Relaxed structures from a DFT study of these cases:
- the reaction N-H* + Si(nPr)Cl3 → N-Si(nPr)Cl2* + HCl (Si(nPr)Cl3 = trichloro(propyl)silane) on amorphous Si3N4 with 4.3 NH2 and 4.3 NH per nm²
- trichloro(propyl)silane adsorbed on amorphous Si3N4 with 4.3 NH2 and 4.3 NH per nm²

They can include metastable forms and reference structures, such as a clean host or a free molecule. Learned potentials proposed many of the starting structures, and made any amorphous part.

A slab (C3Cl3H35N46Si32), relaxed in r2SCAN+rVV10 with the first 39 atoms held:
119
Lattice="10.7284 0 0 0.5929 10.8538 0 0 0 30" pbc="T T F"
H 2.188 4.547 6
H 5.754 2.33 6.18
H 10.494 4.26 6.169
H 3.997 7.335 6.398
H 6.981 8.052 6.418
H 3.483 2.948 6.589
H 6.258 10.457 6.727
H 5.228 4.858 6.786
Si 1.007 4.578 6.898
H 1.956 8.568 7.009
H 10.335 1.802 7.178
N 3.734 6.919 7.282
Si 5.192 1.868 7.478
N 3.711 2.662 7.536
N 8.811 6.255 7.483
H 2.967 10.382 7.474
N 5.474 0.144 7.553
H 8.732 0.884 7.606
H 11.187 8.916 7.608
N 0.959 6.191 7.706
Si 7.428 7.49 7.714
N 8.138 0.096 7.828
Si 4.791 5.75 7.882
Si 2.231 7.385 7.867
N 10.335 8.554 8.019
N 1.193 3.546 8.276
Si 10.277 6.88 8.401
N 3.258 10.443 8.433
Si 10.619 2.415 8.501
N 6.178 6.616 8.522
Si 6.696 0.455 8.708
N 6.376 2.136 8.84
Si 2.89 3.427 8.774
Si 9.291 9.658 8.783
Si 8.696 4.95 8.914
N 7.897 8.588 8.904
N 9.094 3.269 8.985
N 3.942 4.813 9.137
N 2.371 7.853 9.543
Si 2.261 0.795 9.616
N 0.538 1.136 9.56
Si 3.485 9.26 9.628
Si 7.496 3.03 9.837
N 9.803 5.96 9.787
N 7.273 4.741 9.89
N 3.076 2.26 9.997
N 4.979 8.626 10.001
Si 6.638 8.916 10.038
Si 6.423 6.199 10.216
N 7.099 10.53 10.344
N 9.641 10.52 10.315
Si 3.916 5.097 10.824
N 3.425 10.557 10.807
Si 10.521 0.269 10.895
Si 1.961 7.068 11.1
N 7.035 7.591 11.099
N 5.012 6.283 11.248
N 2.289 5.347 11.266
Si 10.04 5.741 11.449
N 7.789 2.463 11.457
Si 8.421 10.341 11.51
Si 3.65 2.449 11.624
N 4.627 3.793 11.599
Si 4.703 7.943 11.616
N 0.961 9.682 11.606
N 10.532 4.113 11.833
N 11.107 7.057 11.761
N 3.033 7.994 12.139
N 4.741 1.27 12.241
N 10.477 1.354 12.267
Si 9.434 2.774 12.275
Si 4.381 10.708 12.258
Si 1.469 4.263 12.399
Si 10.634 8.578 12.422
N 8.955 8.865 12.378
Si 6.45 1.783 12.54
H 5.075 4.015 12.484
N 8.724 6.018 12.507
Si 7.922 7.505 12.54
N 2.22 2.693 12.582
N 5.252 9.276 12.598
Si 2.143 9.369 12.828
N 7.381 0.394 12.895
Si 1.265 1.399 13.227
H 8.591 5.325 13.235
N 2.943 10.832 13.311
H 5.801 9.122 13.437
H 7.842 10.681 13.72
N 6.189 2.893 13.815
N 9.009 3.195 13.911
N 0.861 8.817 13.874
N 1.618 4.976 13.957
N 7.036 7.625 14.031
H 1.301 5.926 14.081
H 6.942 3.452 14.186
H 6.442 6.84 14.272
H 8.578 2.43 14.42
H 9.858 3.429 14.419
H 5.434 2.73 14.462
H 0.972 8.143 14.617
N 0.773 1.818 14.832
H 1.389 4.399 14.755
H 3.591 7.363 14.834
H 7.604 7.863 14.834
H 10.719 1.272 15.17
H 3.932 9.853 15.332
H 1.527 1.737 15.504
C 3.616 7.185 15.913
H 3.954 6.159 16.067
H 5.539 8.082 16.249
H 2.59 7.251 16.287
Cl 7.067 10.717 16.295
C 4.049 9.631 16.401
Cl 3.933 1.95 16.617
C 4.516 8.189 16.622
H 3.059 9.796 16.844
Si 4.586 0.058 17.076
H 4.552 7.972 17.694
Cl 5.348 10.791 19.107

A slab (C3Cl3H35N46Si32), relaxed in r2SCAN+rVV10 with the first 39 atoms held:
119
Lattice="10.7284 0 0 0.5929 10.8538 0 0 0 30" pbc="T T F"
H 2.188 4.547 6
H 5.754 2.33 6.18
H 10.494 4.26 6.169
H 3.997 7.335 6.398
H 6.981 8.052 6.418
H 3.483 2.948 6.589
H 6.258 10.457 6.727
H 5.228 4.858 6.786
Si 1.007 4.578 6.898
H 1.956 8.568 7.009
H 10.335 1.802 7.178
N 3.734 6.919 7.282
Si 5.192 1.868 7.478
N 3.711 2.662 7.536
N 8.811 6.255 7.483
H 2.967 10.382 7.474
N 5.474 0.144 7.553
H 8.732 0.884 7.606
H 11.187 8.916 7.608
N 0.959 6.191 7.706
Si 7.428 7.49 7.714
N 8.138 0.096 7.828
Si 4.791 5.75 7.882
Si 2.231 7.385 7.867
N 10.335 8.554 8.019
N 1.193 3.546 8.276
Si 10.277 6.88 8.401
N 3.258 10.443 8.433
Si 10.619 2.415 8.501
N 6.178 6.616 8.522
Si 6.696 0.455 8.708
N 6.376 2.136 8.84
Si 2.89 3.427 8.774
Si 9.291 9.658 8.783
Si 8.696 4.95 8.914
N 7.897 8.588 8.904
N 9.094 3.269 8.985
N 3.942 4.813 9.137
N 2.371 7.853 9.543
Si 2.262 0.795 9.616
N 0.54 1.136 9.559
Si 3.486 9.261 9.63
Si 7.497 3.029 9.835
N 9.801 5.962 9.786
N 7.274 4.741 9.893
N 3.074 2.263 10
N 4.98 8.625 9.998
Si 6.638 8.917 10.04
Si 6.423 6.2 10.216
N 7.102 10.531 10.345
N 9.646 10.52 10.314
Si 3.917 5.098 10.823
N 3.429 10.561 10.807
Si 10.527 0.264 10.895
Si 1.962 7.071 11.101
N 7.035 7.59 11.101
N 5.012 6.283 11.248
N 2.292 5.347 11.269
Si 10.038 5.744 11.447
N 7.79 2.455 11.452
Si 8.426 10.339 11.51
Si 3.65 2.448 11.626
N 4.626 3.793 11.599
Si 4.7 7.944 11.616
N 0.967 9.682 11.613
N 10.525 4.11 11.816
N 11.109 7.056 11.758
N 3.033 7.996 12.137
N 4.74 1.271 12.248
N 10.479 1.355 12.263
Si 9.435 2.772 12.265
Si 4.377 10.706 12.264
Si 1.46 4.259 12.385
Si 10.638 8.577 12.425
N 8.961 8.865 12.369
Si 6.451 1.776 12.535
H 5.093 4.016 12.473
N 8.731 6.026 12.515
Si 7.923 7.511 12.542
N 2.22 2.695 12.59
N 5.258 9.277 12.59
Si 2.145 9.364 12.846
N 7.383 0.39 12.899
Si 1.263 1.392 13.227
H 8.579 5.324 13.23
N 2.944 10.832 13.318
H 5.804 9.132 13.433
H 7.842 10.668 13.718
N 6.208 2.894 13.807
N 9.012 3.2 13.901
N 0.857 8.812 13.878
N 1.564 4.98 13.95
H 1.198 5.919 14.04
N 7.046 7.659 14.032
H 6.955 3.479 14.15
H 6.34 6.965 14.246
H 8.584 2.438 14.416
H 5.433 2.78 14.438
H 9.855 3.451 14.41
H 0.961 8.164 14.645
H 1.244 4.404 14.719
N 0.758 1.793 14.837
H 7.625 7.792 14.851
H 10.661 1.278 15.121
H 3.71 4.597 15.171
H 3.695 1.984 15.379
H 1.481 1.596 15.519
Cl 3.962 7.785 15.628
C 3.965 4.631 16.237
H 5.059 4.633 16.325
C 3.906 2.102 16.447
H 4.989 2.037 16.585
H 2.277 3.448 16.862
Si 3.384 6.266 16.863
H 3.46 1.252 16.967
C 3.365 3.426 16.973
Cl 1.342 6.351 17.049
H 3.566 3.504 18.045
Cl 4.16 6.628 18.723

A slab (C3Cl3H35N46Si32), relaxed in r2SCAN+rVV10 with the first 39 atoms held:
119
Lattice="10.7284 0 0 0.5929 10.8538 0 0 0 30" pbc="T T F"
H 2.188 4.547 6
H 5.754 2.33 6.18
H 10.494 4.26 6.169
H 3.997 7.335 6.398
H 6.981 8.052 6.418
H 3.483 2.948 6.589
H 6.258 10.457 6.727
H 5.228 4.858 6.786
Si 1.007 4.578 6.898
H 1.956 8.568 7.009
H 10.335 1.802 7.178
N 3.734 6.919 7.282
Si 5.192 1.868 7.478
N 3.711 2.662 7.536
N 8.811 6.255 7.483
H 2.967 10.382 7.474
N 5.474 0.144 7.553
H 8.732 0.884 7.606
H 11.187 8.916 7.608
N 0.959 6.191 7.706
Si 7.428 7.49 7.714
N 8.138 0.096 7.828
Si 4.791 5.75 7.882
Si 2.231 7.385 7.867
N 10.335 8.554 8.019
N 1.193 3.546 8.276
Si 10.277 6.88 8.401
N 3.258 10.443 8.433
Si 10.619 2.415 8.501
N 6.178 6.616 8.522
Si 6.696 0.455 8.708
N 6.376 2.136 8.84
Si 2.89 3.427 8.774
Si 9.291 9.658 8.783
Si 8.696 4.95 8.914
N 7.897 8.588 8.904
N 9.094 3.269 8.985
N 3.942 4.813 9.137
N 2.371 7.853 9.543
Si 2.261 0.795 9.616
N 0.538 1.135 9.559
Si 3.485 9.261 9.629
Si 7.498 3.029 9.833
N 9.801 5.962 9.787
N 7.275 4.74 9.893
N 3.074 2.261 9.998
N 4.98 8.627 9.998
Si 6.639 8.918 10.04
Si 6.423 6.199 10.216
N 7.103 10.531 10.345
N 9.646 10.517 10.315
Si 3.917 5.097 10.824
N 3.425 10.559 10.808
Si 10.526 0.265 10.896
Si 1.963 7.069 11.102
N 7.034 7.59 11.101
N 5.011 6.284 11.248
N 2.292 5.347 11.274
N 7.794 2.45 11.446
Si 10.037 5.741 11.447
Si 8.426 10.338 11.511
Si 3.652 2.449 11.623
N 4.629 3.792 11.595
Si 4.703 7.946 11.613
N 0.965 9.68 11.612
N 10.525 4.108 11.815
N 11.109 7.053 11.761
N 3.035 7.995 12.14
N 4.741 1.268 12.238
N 10.482 1.353 12.267
Si 9.435 2.769 12.266
Si 4.378 10.707 12.264
Si 1.458 4.257 12.39
Si 10.638 8.575 12.424
N 8.96 8.863 12.374
Si 6.453 1.776 12.526
H 5.099 4.005 12.47
N 8.73 6.024 12.516
Si 7.922 7.509 12.544
N 2.223 2.696 12.586
N 5.259 9.277 12.59
Si 2.145 9.368 12.839
N 7.384 0.39 12.899
Si 1.268 1.398 13.23
H 8.571 5.316 13.225
N 2.944 10.833 13.319
H 5.774 9.121 13.45
H 7.84 10.672 13.72
N 6.197 2.908 13.78
N 9.009 3.198 13.901
N 0.861 8.812 13.877
N 1.552 4.962 13.963
N 7.045 7.65 14.038
H 1.153 5.885 14.073
H 6.957 3.449 14.162
H 6.407 6.9 14.273
H 8.583 2.435 14.417
H 5.445 2.732 14.427
H 9.855 3.443 14.407
H 3.993 7.053 14.59
H 0.973 8.144 14.626
H 1.278 4.354 14.724
N 0.77 1.826 14.833
H 7.635 7.832 14.841
H 3.932 4.659 15.044
H 10.705 1.287 15.159
H 1.516 1.715 15.51
H 5.511 5.241 15.561
C 3.932 6.718 15.628
C 4.438 5.289 15.781
H 2.88 6.777 15.918
Cl 4.062 1.652 16.302
H 4.494 7.414 16.256
C 4.181 4.75 17.193
Cl 6.892 3.053 17.281
H 3.103 4.71 17.391
Si 4.863 3.074 17.547
H 4.606 5.422 17.949
Cl 4.462 2.516 19.467

A slab (C3Cl3H35N46Si32), relaxed in r2SCAN+rVV10 with the first 39 atoms held:
119
Lattice="10.7284 0 0 0.5929 10.8538 0 0 0 30" pbc="T T F"
H 2.188 4.547 6
H 5.754 2.33 6.18
H 10.494 4.26 6.169
H 3.997 7.335 6.398
H 6.981 8.052 6.418
H 3.483 2.948 6.589
H 6.258 10.457 6.727
H 5.228 4.858 6.786
Si 1.007 4.578 6.898
H 1.956 8.568 7.009
H 10.335 1.802 7.178
N 3.734 6.919 7.282
Si 5.192 1.868 7.478
N 3.711 2.662 7.536
N 8.811 6.255 7.483
H 2.967 10.382 7.474
N 5.474 0.144 7.553
H 8.732 0.884 7.606
H 11.187 8.916 7.608
N 0.959 6.191 7.706
Si 7.428 7.49 7.714
N 8.138 0.096 7.828
Si 4.791 5.75 7.882
Si 2.231 7.385 7.867
N 10.335 8.554 8.019
N 1.193 3.546 8.276
Si 10.277 6.88 8.401
N 3.258 10.443 8.433
Si 10.619 2.415 8.501
N 6.178 6.616 8.522
Si 6.696 0.455 8.708
N 6.376 2.136 8.84
Si 2.89 3.427 8.774
Si 9.291 9.658 8.783
Si 8.696 4.95 8.914
N 7.897 8.588 8.904
N 9.094 3.269 8.985
N 3.942 4.813 9.137
N 2.371 7.853 9.543
Si 2.254 0.791 9.62
N 0.534 1.134 9.565
Si 3.488 9.258 9.628
Si 7.492 3.033 9.842
N 9.801 5.953 9.787
N 7.273 4.745 9.886
N 3.075 2.254 9.992
N 4.984 8.634 9.993
Si 6.641 8.925 10.039
Si 6.428 6.203 10.219
N 7.105 10.537 10.341
N 9.652 10.506 10.321
Si 3.927 5.089 10.822
N 3.397 10.546 10.825
Si 10.509 0.296 10.912
Si 1.972 7.052 11.076
N 7.011 7.608 11.124
N 5.014 6.279 11.241
N 2.305 5.341 11.279
N 7.775 2.478 11.463
Si 10.027 5.755 11.456
Si 8.416 10.34 11.514
Si 3.646 2.452 11.618
N 4.641 3.785 11.59
Si 4.734 7.942 11.611
N 11.103 7.09 11.684
N 0.935 9.725 11.706
N 10.517 4.135 11.877
N 3.043 7.985 12.1
N 4.727 1.27 12.236
N 10.469 1.382 12.269
Si 9.411 2.79 12.299
Si 4.373 10.711 12.281
Si 1.452 4.284 12.416
Si 10.61 8.565 12.372
N 8.96 8.865 12.36
Si 6.438 1.774 12.549
H 5.1 3.997 12.473
N 8.71 6.037 12.51
N 2.222 2.712 12.575
Si 7.907 7.525 12.578
N 5.235 9.278 12.603
Si 2.206 9.356 12.786
N 7.335 0.366 12.88
Si 1.256 1.432 13.236
H 8.645 5.388 13.287
N 2.914 10.83 13.338
H 5.782 9.131 13.447
N 6.172 2.874 13.829
H 8.096 10.799 13.784
N 8.973 3.176 13.933
N 1.449 5.171 13.891
H 1.289 7.502 13.906
N 0.981 8.489 13.892
N 7.084 7.717 14.073
H 6.919 3.441 14.201
H 2.327 5.55 14.231
H 8.541 2.398 14.423
H 6.485 6.99 14.438
H 5.418 2.705 14.475
H 9.824 3.367 14.456
H 0.936 4.808 14.683
N 0.762 1.918 14.806
H 7.647 8.11 14.819
H 10.755 1.344 15.207
Cl 9.811 10.153 15.388
H 1.515 1.998 15.478
Si 0.906 8.791 15.693
Cl 2.899 7.584 15.75
H 2.689 10.278 16.446
Cl 10.507 7.257 16.514
H 0.516 0.095 16.889
C 1.704 10.038 16.857
H 2.377 8.538 18.266
C 1.852 9.495 18.284
H 0.859 9.303 18.702
H 3.614 10.649 18.793
H 1.502 0.593 19.21
C 2.603 10.48 19.172
H 2.687 10.107 20.194

A slab (C3Cl3H35N46Si32), relaxed in r2SCAN+rVV10 with the first 39 atoms held:
119
Lattice="10.7284 0 0 0.5929 10.8538 0 0 0 30" pbc="T T F"
H 2.188 4.547 6
H 5.754 2.33 6.18
H 10.494 4.26 6.169
H 3.997 7.335 6.398
H 6.981 8.052 6.418
H 3.483 2.948 6.589
H 6.258 10.457 6.727
H 5.228 4.858 6.786
Si 1.007 4.578 6.898
H 1.956 8.568 7.009
H 10.335 1.802 7.178
N 3.734 6.919 7.282
Si 5.192 1.868 7.478
N 3.711 2.662 7.536
N 8.811 6.255 7.483
H 2.967 10.382 7.474
N 5.474 0.144 7.553
H 8.732 0.884 7.606
H 11.187 8.916 7.608
N 0.959 6.191 7.706
Si 7.428 7.49 7.714
N 8.138 0.096 7.828
Si 4.791 5.75 7.882
Si 2.231 7.385 7.867
N 10.335 8.554 8.019
N 1.193 3.546 8.276
Si 10.277 6.88 8.401
N 3.258 10.443 8.433
Si 10.619 2.415 8.501
N 6.178 6.616 8.522
Si 6.696 0.455 8.708
N 6.376 2.136 8.84
Si 2.89 3.427 8.774
Si 9.291 9.658 8.783
Si 8.696 4.95 8.914
N 7.897 8.588 8.904
N 9.094 3.269 8.985
N 3.942 4.813 9.137
N 2.371 7.853 9.543
Si 2.254 0.798 9.612
N 0.533 1.139 9.562
Si 3.473 9.262 9.637
Si 7.493 3.032 9.844
N 9.792 5.976 9.787
N 7.276 4.749 9.898
N 3.066 2.266 10.004
N 4.975 8.642 9.992
Si 6.624 8.931 10.007
Si 6.405 6.201 10.218
N 7.102 10.533 10.34
N 9.65 10.516 10.303
Si 3.916 5.078 10.824
N 3.398 10.563 10.808
Si 10.523 0.264 10.899
Si 2.003 7.068 11.111
N 6.934 7.641 11.148
N 4.994 6.273 11.225
N 2.301 5.337 11.28
Si 10.053 5.749 11.443
N 7.777 2.459 11.463
Si 8.434 10.297 11.488
Si 3.636 2.441 11.635
N 4.629 3.778 11.612
Si 4.787 7.946 11.629
N 0.959 9.675 11.615
N 10.528 4.108 11.783
N 0.415 7.04 11.761
N 3.082 8.015 12.144
N 4.722 1.248 12.233
N 10.454 1.351 12.272
Si 9.43 2.786 12.267
N 8.967 8.819 12.314
Si 4.331 10.704 12.27
Si 1.442 4.252 12.395
Si 10.641 8.552 12.412
Si 6.434 1.746 12.529
H 5.071 4.018 12.494
N 8.751 6.034 12.513
N 2.207 2.689 12.607
Si 7.899 7.486 12.559
N 5.226 9.287 12.698
Si 2.136 9.354 12.844
H 6.192 9.581 12.82
N 7.275 0.283 12.857
H 8.509 5.271 13.138
Si 1.238 1.388 13.25
N 2.917 10.826 13.322
N 6.227 2.806 13.844
H 8.134 10.824 13.777
N 9.034 3.28 13.883
N 0.852 8.789 13.874
N 1.384 4.938 13.977
H 1.42 5.945 14.042
N 6.98 7.403 14.001
H 6.924 3.476 14.129
H 6.292 8.096 14.249
H 9.871 3.623 14.35
H 8.612 2.579 14.48
H 5.476 2.666 14.499
H 0.943 8.112 14.617
H 1.969 4.512 14.68
N 0.721 1.748 14.848
H 3.786 6.907 14.786
H 7.457 7.052 14.818
H 10.603 1.273 15.131
H 4.253 9.372 15.112
H 1.427 1.601 15.557
C 3.662 6.796 15.867
H 3.95 5.779 16.137
H 2.6 6.915 16.1
C 4.142 9.254 16.197
Cl 7.136 10.372 16.346
Cl 3.964 1.588 16.432
H 5.556 7.637 16.443
H 3.094 9.487 16.419
C 4.493 7.825 16.624
Si 5.188 10.56 16.957
H 4.343 7.71 17.701
Cl 5.172 10.461 18.996

A slab (C3Cl3H35N46Si32), relaxed in r2SCAN+rVV10 with the first 39 atoms held:
119
Lattice="10.7284 0 0 0.5929 10.8538 0 0 0 30" pbc="T T F"
H 2.188 4.547 6
H 5.754 2.33 6.18
H 10.494 4.26 6.169
H 3.997 7.335 6.398
H 6.981 8.052 6.418
H 3.483 2.948 6.589
H 6.258 10.457 6.727
H 5.228 4.858 6.786
Si 1.007 4.578 6.898
H 1.956 8.568 7.009
H 10.335 1.802 7.178
N 3.734 6.919 7.282
Si 5.192 1.868 7.478
N 3.711 2.662 7.536
N 8.811 6.255 7.483
H 2.967 10.382 7.474
N 5.474 0.144 7.553
H 8.732 0.884 7.606
H 11.187 8.916 7.608
N 0.959 6.191 7.706
Si 7.428 7.49 7.714
N 8.138 0.096 7.828
Si 4.791 5.75 7.882
Si 2.231 7.385 7.867
N 10.335 8.554 8.019
N 1.193 3.546 8.276
Si 10.277 6.88 8.401
N 3.258 10.443 8.433
Si 10.619 2.415 8.501
N 6.178 6.616 8.522
Si 6.696 0.455 8.708
N 6.376 2.136 8.84
Si 2.89 3.427 8.774
Si 9.291 9.658 8.783
Si 8.696 4.95 8.914
N 7.897 8.588 8.904
N 9.094 3.269 8.985
N 3.942 4.813 9.137
N 2.371 7.853 9.543
Si 2.255 0.795 9.613
N 0.535 1.147 9.568
Si 3.474 9.262 9.638
Si 7.492 3.032 9.846
N 9.796 5.961 9.786
N 7.275 4.749 9.898
N 3.079 2.259 9.991
N 4.975 8.641 9.989
Si 6.623 8.933 10.009
Si 6.409 6.203 10.22
N 7.1 10.535 10.34
N 9.646 10.526 10.301
Si 3.922 5.079 10.822
N 3.396 10.563 10.813
Si 10.517 0.276 10.899
Si 2.002 7.071 11.103
N 4.999 6.271 11.229
N 6.93 7.647 11.155
N 2.311 5.343 11.292
N 7.771 2.464 11.47
Si 10.055 5.754 11.451
Si 8.431 10.301 11.488
Si 3.642 2.434 11.619
N 4.638 3.772 11.604
Si 4.791 7.947 11.628
N 0.957 9.694 11.615
N 0.407 7.059 11.709
N 10.53 4.115 11.831
N 3.081 8.012 12.138
N 4.716 1.243 12.234
N 10.443 1.356 12.281
Si 9.419 2.79 12.281
N 8.969 8.826 12.306
Si 4.321 10.7 12.283
Si 1.459 4.263 12.399
Si 10.642 8.553 12.387
Si 6.426 1.739 12.535
H 5.066 4.029 12.485
N 8.751 6.048 12.515
N 2.207 2.681 12.567
Si 7.898 7.5 12.569
N 5.218 9.286 12.698
Si 2.132 9.345 12.834
H 6.181 9.579 12.84
N 7.266 0.279 12.86
Si 1.239 1.402 13.23
H 8.523 5.295 13.158
N 2.897 10.825 13.333
H 8.175 10.843 13.773
N 6.216 2.752 13.892
N 8.985 3.267 13.893
N 1.489 5.04 13.943
N 0.862 8.728 13.855
H 2.166 5.783 14.05
N 6.986 7.43 14.015
H 6.824 3.521 14.121
H 6.25 8.083 14.236
H 5.343 2.743 14.393
H 9.803 3.578 14.405
H 0.985 7.907 14.433
H 8.502 2.582 14.462
N 0.767 1.869 14.825
H 1.488 4.437 14.753
H 7.492 7.158 14.846
H 10.654 1.429 15.176
H 1.5 1.747 15.513
H 3.982 9.154 15.566
H 1.629 10.025 15.827
Cl 9.292 10.664 16.261
H 2.174 7.603 16.357
Cl 9.922 7.401 16.463
C 3.941 8.805 16.601
H 4.614 7.951 16.701
C 1.557 9.617 16.84
C 2.515 8.429 16.99
Si 10.501 9.246 17.137
H 4.322 9.608 17.236
H 1.83 10.417 17.539
H 2.489 8.054 18.017
Cl 10.088 9.28 19.142

A slab (H28N46Si31), relaxed in r2SCAN+rVV10 with the first 39 atoms held:
105
Lattice="10.7284 0 0 0.5929 10.8538 0 0 0 30" pbc="T T F"
H 2.188 4.547 6
H 5.754 2.33 6.18
H 10.494 4.26 6.169
H 3.997 7.335 6.398
H 6.981 8.052 6.418
H 3.483 2.948 6.589
H 6.258 10.457 6.727
H 5.228 4.858 6.786
Si 1.007 4.578 6.898
H 1.956 8.568 7.009
H 10.335 1.802 7.178
N 3.734 6.919 7.282
Si 5.192 1.868 7.478
N 3.711 2.662 7.536
N 8.811 6.255 7.483
H 2.967 10.382 7.474
N 5.474 0.144 7.553
H 8.732 0.884 7.606
H 11.187 8.916 7.608
N 0.959 6.191 7.706
Si 7.428 7.49 7.714
N 8.138 0.096 7.828
Si 4.791 5.75 7.882
Si 2.231 7.385 7.867
N 10.335 8.554 8.019
N 1.193 3.546 8.276
Si 10.277 6.88 8.401
N 3.258 10.443 8.433
Si 10.619 2.415 8.501
N 6.178 6.616 8.522
Si 6.696 0.455 8.708
N 6.376 2.136 8.84
Si 2.89 3.427 8.774
Si 9.291 9.658 8.783
Si 8.696 4.95 8.914
N 7.897 8.588 8.904
N 9.094 3.269 8.985
N 3.942 4.813 9.137
N 2.371 7.853 9.543
Si 2.254 0.796 9.613
N 0.534 1.143 9.567
Si 3.473 9.262 9.638
Si 7.493 3.032 9.843
N 9.796 5.968 9.787
N 7.275 4.749 9.898
N 3.074 2.262 9.996
N 4.974 8.639 9.991
Si 6.623 8.93 10.008
Si 6.407 6.202 10.218
N 7.101 10.533 10.34
N 9.649 10.517 10.303
Si 3.917 5.082 10.822
N 3.397 10.564 10.811
Si 10.521 0.266 10.902
Si 1.999 7.076 11.109
N 6.937 7.641 11.146
N 4.997 6.272 11.229
N 2.304 5.344 11.284
Si 10.057 5.751 11.447
N 7.772 2.462 11.466
Si 8.433 10.294 11.488
Si 3.637 2.435 11.624
N 4.63 3.776 11.611
Si 4.783 7.947 11.631
N 0.959 9.683 11.623
N 0.411 7.051 11.741
N 10.532 4.109 11.802
N 3.077 8.016 12.145
N 4.718 1.245 12.23
N 10.446 1.354 12.278
Si 9.426 2.791 12.269
N 8.965 8.82 12.315
Si 4.325 10.699 12.28
Si 1.455 4.26 12.396
Si 10.64 8.552 12.41
Si 6.428 1.74 12.526
H 5.047 4.045 12.493
N 8.751 6.037 12.512
N 2.204 2.682 12.581
Si 7.897 7.488 12.561
N 5.224 9.284 12.694
H 6.188 9.576 12.83
N 7.267 0.279 12.857
Si 2.132 9.352 12.856
H 8.522 5.275 13.143
Si 1.239 1.392 13.237
N 2.909 10.829 13.33
H 8.172 10.849 13.773
N 6.232 2.741 13.897
N 9.003 3.287 13.877
N 0.846 8.777 13.876
N 1.464 4.989 13.957
H 1.857 5.913 14.049
N 6.977 7.407 14.001
H 6.812 3.543 14.085
H 6.243 8.054 14.239
H 5.344 2.755 14.372
H 9.823 3.614 14.38
H 8.505 2.628 14.461
H 0.935 8.071 14.593
H 1.687 4.402 14.746
N 0.753 1.808 14.84
H 7.43 7.031 14.819
H 10.608 1.39 15.13
H 1.453 1.582 15.536

A slab (C3Cl2H34N46Si32), relaxed in r2SCAN+rVV10 with the first 39 atoms held:
117
Lattice="10.7284 0 0 0.5929 10.8538 0 0 0 30" pbc="T T F"
H 2.188 4.547 6
H 5.754 2.33 6.18
H 10.494 4.26 6.169
H 3.997 7.335 6.398
H 6.981 8.052 6.418
H 3.483 2.948 6.589
H 6.258 10.457 6.727
H 5.228 4.858 6.786
Si 1.007 4.578 6.898
H 1.956 8.568 7.009
H 10.335 1.802 7.178
N 3.734 6.919 7.282
Si 5.192 1.868 7.478
N 3.711 2.662 7.536
N 8.811 6.255 7.483
H 2.967 10.382 7.474
N 5.474 0.144 7.553
H 8.732 0.884 7.606
H 11.187 8.916 7.608
N 0.959 6.191 7.706
Si 7.428 7.49 7.714
N 8.138 0.096 7.828
Si 4.791 5.75 7.882
Si 2.231 7.385 7.867
N 10.335 8.554 8.019
N 1.193 3.546 8.276
Si 10.277 6.88 8.401
N 3.258 10.443 8.433
Si 10.619 2.415 8.501
N 6.178 6.616 8.522
Si 6.696 0.455 8.708
N 6.376 2.136 8.84
Si 2.89 3.427 8.774
Si 9.291 9.658 8.783
Si 8.696 4.95 8.914
N 7.897 8.588 8.904
N 9.094 3.269 8.985
N 3.942 4.813 9.137
N 2.371 7.853 9.543
N 0.545 1.135 9.547
Si 2.266 0.796 9.616
Si 3.489 9.26 9.63
Si 7.494 3.031 9.839
N 9.8 5.964 9.785
N 7.276 4.743 9.893
N 3.062 2.273 10.016
N 4.983 8.625 9.998
Si 6.64 8.919 10.043
Si 6.425 6.203 10.216
N 7.103 10.533 10.342
N 9.647 10.531 10.305
Si 3.922 5.094 10.823
N 3.44 10.563 10.803
Si 10.528 0.274 10.882
Si 1.971 7.07 11.105
N 7.033 7.593 11.109
N 5.012 6.283 11.237
N 2.302 5.341 11.296
Si 10.034 5.759 11.444
N 7.785 2.468 11.461
Si 8.431 10.346 11.502
Si 3.65 2.451 11.641
N 4.638 3.791 11.606
Si 4.708 7.942 11.617
N 0.975 9.695 11.6
N 10.527 4.129 11.825
N 0.385 7.06 11.756
N 3.038 8.002 12.133
N 4.743 1.271 12.246
N 10.485 1.379 12.234
Si 9.428 2.782 12.272
N 8.974 8.873 12.347
Si 4.388 10.704 12.26
Si 1.442 4.253 12.396
Si 10.648 8.591 12.413
H 5.067 4.057 12.484
N 8.732 6.037 12.519
Si 7.932 7.528 12.549
Si 6.452 1.776 12.551
N 2.23 2.714 12.643
N 5.265 9.274 12.59
Si 2.151 9.372 12.835
N 7.391 0.391 12.892
Si 1.25 1.375 13.233
H 8.591 5.329 13.233
N 2.956 10.838 13.307
H 5.799 9.127 13.441
H 7.867 10.678 13.719
N 6.22 2.806 13.894
N 9.021 3.244 13.894
N 0.863 8.823 13.864
N 1.368 4.983 13.993
H 0.796 5.824 13.96
H 6.845 3.557 14.136
N 7.113 7.73 14.062
H 5.321 2.862 14.342
H 8.515 2.556 14.44
H 9.861 3.491 14.411
H 6.476 7.013 14.384
Cl 4.348 5.756 14.598
H 0.97 8.174 14.631
N 0.653 1.619 14.827
H 7.734 7.976 14.822
H 10.464 1.211 14.953
Si 2.49 5.07 15.258
H 2.935 2.743 15.45
H 1.256 1.254 15.551
C 2.892 3.53 16.212
Cl 1.766 6.545 16.522
H 3.91 3.637 16.599
H 0.912 3.456 17.113
C 1.934 3.157 17.358
H 1.907 2.068 17.464
H 2.437 4.845 18.634
C 2.359 3.76 18.692
H 3.334 3.371 18.994
H 1.643 3.516 19.478
